Relaxed structures from a DFT study of interstitial Cu at the perfect 60° dislocation in Si (Fd-3m)

They can include metastable forms and reference structures, such as a clean host or a free molecule. Learned potentials proposed many of the starting structures, and made any amorphous part.

The defect in the dipole's cell (CuSi576, charge +1), relaxed in r2SCAN:
577
Lattice="18.2425 -18.9558 -1.0481 21.6862 18.9558 0.6063 0 0 15.3992" pbc="T T T"
Si 23.828 -0.411 -0.188
Si 25.964 0.451 -0.2
Si 17.627 -2.762 -0.061
Si 19.823 -16.202 0.008
Si 22.109 -15.403 0.02
Si 20.049 -6.724 0.049
Si 22.261 -5.929 0.049
Si 15.478 -3.598 0.006
Si 22.104 -3.564 -0.033
Si 24.313 -2.747 -0.012
Si 15.484 -15.431 0.064
Si 15.639 -13.08 0.132
Si 22.275 -13.035 0.069
Si 17.845 -12.25 0.086
Si 24.549 -12.272 0.11
Si 17.891 -9.891 0.105
Si 24.595 -9.878 0.108
Si 20.102 -9.087 0.08
Si 13.501 -6.832 0.143
Si 26.844 -6.654 0.124
Si 15.643 -5.95 0.085
Si 11.3 -3.178 0.141
Si 13.543 -9.149 0.172
Si 26.851 -9.079 0.167
Si 29.099 -5.767 0.189
Si 29.102 -3.315 0.151
Si 11.343 -9.878 0.339
Si 10.893 -0.93 0.329
Si 31.542 -2.634 0.354
Si 9.13 -6.142 0.479
Si 38.795 -0.426 0.514
Si 32.234 -0.324 0.465
Si 34.509 0.399 0.521
Si 6.915 -6.782 0.6
Si 9.145 -3.856 0.585
Si 34.951 2.734 0.727
Si 4.991 -2.746 0.753
Si 30.798 3.847 0.889
Si 33.03 6.772 0.876
Si 5.435 -0.411 0.967
Si 7.71 0.31 1.037
Si 1.146 0.411 0.973
Si 30.815 6.133 0.997
Si 8.401 2.619 1.132
Si 28.6 9.868 1.135
Si 29.054 0.91 1.178
Si 28.642 3.159 1.307
Si 10.842 3.288 1.34
Si 10.842 5.742 1.295
Si 26.447 6.802 1.316
Si 13.089 9.059 1.315
Si 26.405 9.126 1.294
Si 24.303 13.068 1.345
Si 17.677 5.912 1.43
Si 24.299 5.937 1.384
Si 13.095 6.633 1.358
Si 19.887 6.71 1.427
Si 19.837 9.073 1.398
Si 15.344 9.861 1.373
Si 22.048 9.88 1.372
Si 22.097 12.239 1.392
Si 15.393 12.256 1.373
Si 17.666 13.019 1.412
Si 24.458 15.42 1.416
Si 15.622 2.724 1.493
Si 22.309 2.745 1.534
Si 17.829 3.547 1.512
Si 24.457 3.584 1.465
Si 17.834 15.387 1.464
Si 20.119 16.188 1.474
Si 13.976 -0.458 1.673
Si 20.543 -0.415 1.723
Si 16.114 0.388 1.663
Si 22.722 0.404 1.731
Si 27.188 -0.303 1.75
Si 18.758 -15.399 1.944
Si 18.756 -3.569 1.879
Si 25.544 -3.504 1.945
Si 14.378 -2.808 1.925
Si 20.941 -2.763 1.869
Si 16.521 -16.238 1.968
Si 18.931 -13.039 2
Si 21.17 -12.239 1.995
Si 21.22 -9.871 2.005
Si 16.798 -9.097 2.035
Si 23.458 -9.083 2.022
Si 16.739 -6.744 2.01
Si 23.42 -6.703 1.985
Si 18.923 -5.929 1.966
Si 25.655 -5.888 2.024
Si 12.365 -3.906 2.045
Si 27.786 -2.617 2.004
Si 14.58 -12.26 2.065
Si 14.614 -9.924 2.093
Si 27.976 -9.924 2.111
Si 30.232 -6.623 2.139
Si 12.438 -6.189 2.12
Si 32.52 -5.881 2.246
Si 10.24 -9.161 2.302
Si 32.642 -3.493 2.287
Si 34.989 -2.762 2.349
Si 31.175 0.713 2.288
Si 10.232 -6.861 2.364
Si 35.499 -0.431 2.444
Si 5.867 -5.963 2.548
Si 8.127 -2.951 2.545
Si 37.77 0.381 2.458
Si 5.94 -3.636 2.645
Si 33.959 3.617 2.668
Si 10.847 -0.898 2.774
Si 31.754 2.941 2.758
Si 34.06 5.947 2.772
Si 2.188 -0.398 2.899
Si 4.478 0.405 2.936
Si 8.569 -0.669 2.957
Si 4.954 2.742 2.993
Si 29.72 6.832 2.971
Si 29.701 9.135 3.032
Si 7.3 3.464 3.059
Si 7.421 5.855 3.092
Si 27.555 6.05 3.229
Si 9.71 6.597 3.196
Si 11.964 9.899 3.221
Si 25.313 9.929 3.213
Si 12.15 2.624 3.32
Si 27.645 3.725 3.343
Si 14.286 5.876 3.304
Si 16.52 6.692 3.342
Si 23.192 6.729 3.309
Si 16.483 9.072 3.308
Si 23.139 9.083 3.287
Si 18.721 9.859 3.323
Si 18.775 12.228 3.334
Si 25.348 12.257 3.251
Si 21.014 13.03 3.328
Si 25.559 2.799 3.406
Si 14.396 3.494 3.382
Si 21.175 3.558 3.44
Si 21.009 5.917 3.356
Si 21.19 15.39 3.388
Si 23.434 16.22 3.37
Si 12.691 0.305 3.501
Si 18.993 2.747 3.457
Si 17.226 -0.424 3.628
Si 19.39 0.401 3.62
Si 23.928 -0.394 3.681
Si 26.092 0.492 3.681
Si 22.11 -3.556 3.815
Si 17.636 -2.767 3.795
Si 24.325 -2.742 3.839
Si 19.822 -16.198 3.858
Si 15.468 -15.431 3.9
Si 22.105 -15.395 3.869
Si 22.273 -13.03 3.918
Si 17.843 -12.251 3.934
Si 20.103 -9.085 3.928
Si 20.051 -6.72 3.896
Si 15.643 -5.956 3.94
Si 22.264 -5.924 3.896
Si 15.49 -3.602 3.85
Si 11.223 -2.998 3.854
Si 15.633 -13.076 3.97
Si 24.546 -12.268 3.957
Si 17.891 -9.891 3.953
Si 24.594 -9.875 3.956
Si 26.85 -9.078 4.016
Si 13.514 -6.871 4.047
Si 26.84 -6.653 3.971
Si 29.09 -5.765 4.034
Si 29.082 -3.314 3.988
Si 13.547 -9.181 4.051
Si 11.341 -9.902 4.194
Si 31.504 -2.641 4.195
Si 32.056 -0.306 4.23
Si 9.139 -6.095 4.316
Si 34.402 0.412 4.333
Si 6.925 -6.754 4.441
Si 9.137 -3.797 4.409
Si 38.802 -0.431 4.37
Si 5.017 -2.748 4.619
Si 34.925 2.736 4.56
Si 33.019 6.745 4.734
Si 1.132 0.417 4.818
Si 30.806 3.788 4.765
Si 5.537 -0.423 4.857
Si 30.805 6.087 4.858
Si 7.881 0.289 4.974
Si 8.434 2.625 4.992
Si 28.603 9.894 4.979
Si 10.848 5.747 5.149
Si 26.426 6.861 5.117
Si 26.397 9.171 5.118
Si 10.858 3.297 5.199
Si 24.297 5.949 5.23
Si 13.099 6.635 5.21
Si 13.09 9.06 5.166
Si 19.838 9.072 5.248
Si 15.345 9.86 5.225
Si 22.049 9.88 5.219
Si 22.1 12.24 5.242
Si 15.394 12.254 5.226
Si 24.311 13.061 5.203
Si 15.612 2.724 5.339
Si 28.72 2.979 5.295
Si 24.445 3.595 5.315
Si 17.674 5.908 5.28
Si 19.887 6.707 5.278
Si 17.667 13.016 5.263
Si 17.835 15.381 5.314
Si 24.475 15.416 5.277
Si 20.117 16.184 5.323
Si 22.301 2.754 5.377
Si 17.826 3.541 5.36
Si 13.845 -0.503 5.495
Si 16.012 0.377 5.495
Si 22.718 0.412 5.548
Si 20.554 -0.415 5.556
Si 18.762 -3.572 5.733
Si 20.945 -2.762 5.718
Si 27.252 -0.323 5.687
Si 16.507 -16.233 5.81
Si 18.751 -15.403 5.792
Si 21.167 -12.241 5.846
Si 23.417 -6.706 5.836
Si 18.932 -5.93 5.817
Si 12.293 -3.737 5.808
Si 25.541 -3.511 5.797
Si 14.38 -2.811 5.762
Si 18.926 -13.042 5.85
Si 14.599 -12.273 5.921
Si 21.218 -9.873 5.855
Si 16.804 -9.095 5.885
Si 23.457 -9.086 5.872
Si 16.748 -6.74 5.861
Si 12.39 -6.062 5.936
Si 25.652 -5.894 5.876
Si 27.788 -2.643 5.867
Si 14.632 -9.948 5.953
Si 27.976 -9.918 5.96
Si 30.23 -6.613 5.986
Si 10.244 -9.141 6.142
Si 32.518 -5.871 6.092
Si 32.64 -3.479 6.128
Si 10.224 -6.839 6.203
Si 34.986 -2.756 6.191
Si 35.453 -0.419 6.256
Si 37.745 0.386 6.29
Si 31.374 0.662 6.253
Si 5.884 -5.956 6.403
Si 8.188 -2.95 6.418
Si 29.093 0.886 6.392
Si 5.984 -3.626 6.51
Si 34.006 3.628 6.533
Si 31.819 2.946 6.631
Si 34.078 5.954 6.628
Si 2.171 -0.396 6.726
Si 4.44 0.416 6.745
Si 4.953 2.747 6.834
Si 29.713 6.856 6.808
Si 8.771 -0.726 6.915
Si 7.3 3.479 6.899
Si 7.42 5.866 6.937
Si 29.705 9.155 6.871
Si 27.507 6.183 7.043
Si 9.709 6.604 7.045
Si 27.573 3.901 7.095
Si 23.142 9.092 7.138
Si 11.964 9.906 7.071
Si 25.328 9.913 7.077
Si 25.365 12.25 7.11
Si 12.152 2.592 7.179
Si 25.558 2.813 7.243
Si 14.393 3.483 7.235
Si 14.284 5.868 7.156
Si 21.014 5.917 7.207
Si 16.517 6.687 7.192
Si 23.195 6.74 7.156
Si 16.481 9.067 7.157
Si 18.719 9.856 7.172
Si 18.773 12.224 7.184
Si 21.011 13.026 7.177
Si 21.184 15.385 7.236
Si 23.421 16.222 7.211
Si 18.993 2.747 7.306
Si 21.175 3.557 7.29
Si 17.22 -0.42 7.443
Si 12.755 0.279 7.423
Si 19.395 0.401 7.449
Si 23.828 -0.401 7.518
Si 25.96 0.469 7.507
Si 17.628 -2.761 7.637
Si 19.824 -16.202 7.706
Si 22.109 -15.403 7.719
Si 20.05 -6.722 7.749
Si 22.262 -5.926 7.748
Si 15.478 -3.597 7.705
Si 22.107 -3.56 7.666
Si 24.316 -2.739 7.685
Si 15.487 -15.431 7.764
Si 15.64 -13.08 7.831
Si 22.275 -13.034 7.769
Si 24.549 -12.272 7.81
Si 17.846 -12.249 7.786
Si 17.892 -9.89 7.804
Si 24.595 -9.877 7.807
Si 20.103 -9.085 7.78
Si 13.502 -6.831 7.842
Si 26.844 -6.651 7.821
Si 15.643 -5.949 7.784
Si 29.096 -3.306 7.846
Si 11.3 -3.178 7.84
Si 13.544 -9.148 7.871
Si 26.851 -9.078 7.867
Si 29.096 -5.762 7.889
Si 11.344 -9.876 8.038
Si 10.894 -0.93 8.028
Si 31.535 -2.638 8.058
Si 9.13 -6.14 8.178
Si 38.797 -0.427 8.21
Si 32.215 -0.328 8.174
Si 34.496 0.401 8.228
Si 6.915 -6.779 8.3
Si 9.146 -3.855 8.285
Si 34.954 2.735 8.425
Si 4.992 -2.746 8.453
Si 30.806 3.852 8.588
Si 33.031 6.774 8.575
Si 5.436 -0.411 8.666
Si 7.711 0.31 8.736
Si 1.147 0.411 8.67
Si 30.814 6.138 8.694
Si 8.401 2.619 8.831
Si 28.6 9.872 8.834
Si 29.048 0.93 8.896
Si 28.642 3.187 9.002
Si 10.843 3.288 9.039
Si 10.842 5.742 8.994
Si 26.437 6.823 9.018
Si 13.089 9.059 9.013
Si 26.401 9.142 8.999
Si 24.304 13.067 9.044
Si 24.439 3.609 9.15
Si 17.676 5.912 9.129
Si 24.289 5.956 9.083
Si 13.095 6.633 9.057
Si 19.887 6.711 9.125
Si 19.837 9.074 9.096
Si 15.345 9.86 9.072
Si 22.047 9.88 9.07
Si 22.097 12.239 9.091
Si 15.393 12.255 9.071
Si 17.667 13.019 9.11
Si 24.459 15.419 9.115
Si 15.621 2.724 9.192
Si 22.299 2.751 9.233
Si 17.828 3.547 9.21
Si 17.834 15.387 9.161
Si 20.12 16.187 9.173
Si 13.976 -0.458 9.372
Si 20.531 -0.416 9.423
Si 16.114 0.388 9.36
Si 22.705 0.409 9.424
Si 27.174 -0.302 9.467
Si 18.761 -15.399 9.643
Si 18.755 -3.569 9.579
Si 25.544 -3.501 9.642
Si 14.378 -2.807 9.624
Si 20.939 -2.762 9.567
Si 16.525 -16.238 9.667
Si 18.932 -13.039 9.699
Si 21.17 -12.238 9.694
Si 21.221 -9.87 9.704
Si 16.799 -9.097 9.734
Si 23.459 -9.082 9.721
Si 16.739 -6.744 9.71
Si 23.421 -6.702 9.684
Si 18.923 -5.929 9.665
Si 25.656 -5.887 9.723
Si 12.366 -3.906 9.744
Si 27.788 -2.617 9.714
Si 14.582 -12.259 9.764
Si 14.615 -9.922 9.792
Si 27.976 -9.924 9.81
Si 30.233 -6.624 9.835
Si 12.438 -6.187 9.82
Si 32.522 -5.885 9.945
Si 10.241 -9.158 10.001
Si 32.644 -3.498 9.985
Si 34.991 -2.764 10.047
Si 31.166 0.723 10.018
Si 10.232 -6.859 10.064
Si 35.508 -0.434 10.138
Si 5.866 -5.962 10.248
Si 8.127 -2.95 10.245
Si 37.775 0.38 10.154
Si 5.94 -3.635 10.346
Si 33.972 3.62 10.367
Si 10.847 -0.897 10.474
Si 31.767 2.95 10.453
Si 34.063 5.95 10.471
Si 2.19 -0.399 10.596
Si 4.479 0.405 10.635
Si 8.569 -0.669 10.657
Si 4.954 2.742 10.692
Si 29.722 6.839 10.669
Si 29.701 9.141 10.731
Si 7.3 3.464 10.758
Si 7.421 5.855 10.791
Si 27.551 6.078 10.932
Si 9.71 6.596 10.896
Si 11.964 9.898 10.92
Si 25.31 9.936 10.92
Si 12.15 2.624 11.02
Si 27.625 3.747 11.017
Si 14.287 5.876 11.003
Si 16.521 6.691 11.042
Si 23.185 6.736 11.011
Si 16.483 9.071 11.007
Si 23.136 9.089 10.989
Si 18.722 9.859 11.022
Si 18.775 12.227 11.033
Si 25.347 12.262 10.955
Si 21.015 13.029 11.028
Si 25.526 2.829 11.096
Si 14.396 3.493 11.081
Si 21.167 3.562 11.139
Si 21.004 5.92 11.057
Si 21.191 15.389 11.087
Si 23.435 16.219 11.069
Si 12.691 0.305 11.2
Si 18.987 2.748 11.157
Si 17.22 -0.425 11.328
Si 19.383 0.402 11.321
Si 23.869 -0.421 11.385
Si 26.008 0.503 11.365
Si 15.489 -3.602 11.55
Si 22.103 -3.561 11.515
Si 17.635 -2.767 11.494
Si 24.322 -2.758 11.54
Si 19.823 -16.198 11.558
Si 15.473 -15.43 11.6
Si 22.106 -15.395 11.569
Si 22.273 -13.03 11.618
Si 17.844 -12.251 11.633
Si 20.103 -9.087 11.628
Si 20.049 -6.722 11.595
Si 15.643 -5.956 11.64
Si 22.263 -5.927 11.596
Si 11.223 -2.998 11.554
Cu 28.321 1.034 11.568
Si 15.634 -13.076 11.67
Si 24.547 -12.268 11.657
Si 17.891 -9.891 11.652
Si 24.594 -9.876 11.655
Si 26.85 -9.08 11.714
Si 13.515 -6.87 11.747
Si 26.841 -6.655 11.67
Si 29.093 -5.772 11.732
Si 29.09 -3.322 11.687
Si 13.548 -9.18 11.751
Si 11.342 -9.899 11.893
Si 31.513 -2.645 11.894
Si 32.085 -0.313 11.932
Si 9.139 -6.095 12.016
Si 34.422 0.41 12.029
Si 6.925 -6.753 12.142
Si 9.137 -3.797 12.109
Si 38.807 -0.432 12.067
Si 5.016 -2.748 12.319
Si 34.931 2.736 12.26
Si 33.026 6.749 12.433
Si 1.135 0.417 12.516
Si 30.826 3.804 12.451
Si 5.536 -0.423 12.557
Si 30.81 6.101 12.557
Si 7.881 0.289 12.674
Si 8.434 2.625 12.692
Si 28.602 9.894 12.68
Si 10.848 5.746 12.849
Si 26.423 6.862 12.826
Si 26.396 9.173 12.823
Si 10.858 3.296 12.898
Si 24.292 5.954 12.932
Si 13.099 6.634 12.909
Si 13.091 9.059 12.865
Si 19.837 9.073 12.949
Si 15.346 9.858 12.924
Si 22.048 9.88 12.923
Si 22.099 12.24 12.944
Si 15.395 12.251 12.925
Si 24.31 13.063 12.906
Si 15.61 2.724 13.04
Si 28.751 2.976 12.968
Si 24.428 3.6 13.02
Si 17.673 5.909 12.981
Si 19.885 6.708 12.98
Si 17.668 13.014 12.962
Si 17.838 15.379 13.012
Si 24.474 15.418 12.979
Si 20.12 16.183 13.022
Si 22.288 2.755 13.077
Si 17.825 3.541 13.062
Si 13.844 -0.503 13.195
Si 16.01 0.376 13.196
Si 20.54 -0.418 13.258
Si 22.7 0.412 13.259
Si 18.759 -3.574 13.432
Si 20.941 -2.764 13.42
Si 27.252 -0.365 13.38
Si 16.509 -16.233 13.511
Si 18.752 -15.403 13.493
Si 18.926 -13.042 13.55
Si 21.167 -12.243 13.546
Si 23.414 -6.711 13.536
Si 18.931 -5.932 13.517
Si 12.293 -3.738 13.508
Si 25.536 -3.523 13.501
Si 14.38 -2.811 13.462
Si 14.599 -12.274 13.62
Si 21.217 -9.875 13.555
Si 16.804 -9.096 13.585
Si 23.456 -9.09 13.572
Si 16.747 -6.741 13.561
Si 12.389 -6.063 13.636
Si 25.65 -5.902 13.576
Si 27.791 -2.676 13.566
Si 14.632 -9.948 13.653
Si 27.976 -9.919 13.66
Si 30.233 -6.617 13.686
Si 10.242 -9.145 13.842
Si 32.52 -5.873 13.791
Si 32.645 -3.482 13.828
Si 10.223 -6.842 13.903
Si 34.991 -2.758 13.89
Si 31.399 0.659 13.936
Si 35.468 -0.422 13.954
Si 37.754 0.385 13.988
Si 5.883 -5.956 14.104
Si 8.188 -2.95 14.118
Si 29.12 0.852 14.104
Si 5.984 -3.627 14.21
Si 34.007 3.627 14.231
Si 31.817 2.949 14.328
Si 34.079 5.954 14.328
Si 2.169 -0.395 14.428
Si 4.439 0.417 14.445
Si 4.952 2.748 14.534
Si 29.714 6.85 14.51
Si 8.77 -0.726 14.615
Si 7.3 3.479 14.599
Si 7.42 5.865 14.636
Si 29.702 9.151 14.571
Si 27.515 6.149 14.733
Si 9.709 6.603 14.744
Si 27.564 3.857 14.796
Si 23.142 9.088 14.841
Si 11.965 9.903 14.77
Si 25.327 9.913 14.781
Si 25.364 12.25 14.812
Si 12.152 2.592 14.879
Si 25.544 2.789 14.934
Si 14.393 3.483 14.936
Si 14.283 5.868 14.856
Si 21.013 5.917 14.909
Si 16.517 6.686 14.893
Si 23.196 6.735 14.864
Si 16.481 9.066 14.858
Si 18.718 9.857 14.873
Si 18.772 12.224 14.885
Si 21.01 13.026 14.878
Si 21.183 15.386 14.936
Si 23.42 16.224 14.911
Si 18.992 2.747 15.008
Si 21.175 3.556 14.996
Si 17.218 -0.421 15.145
Si 12.754 0.278 15.124
Si 19.394 0.4 15.154
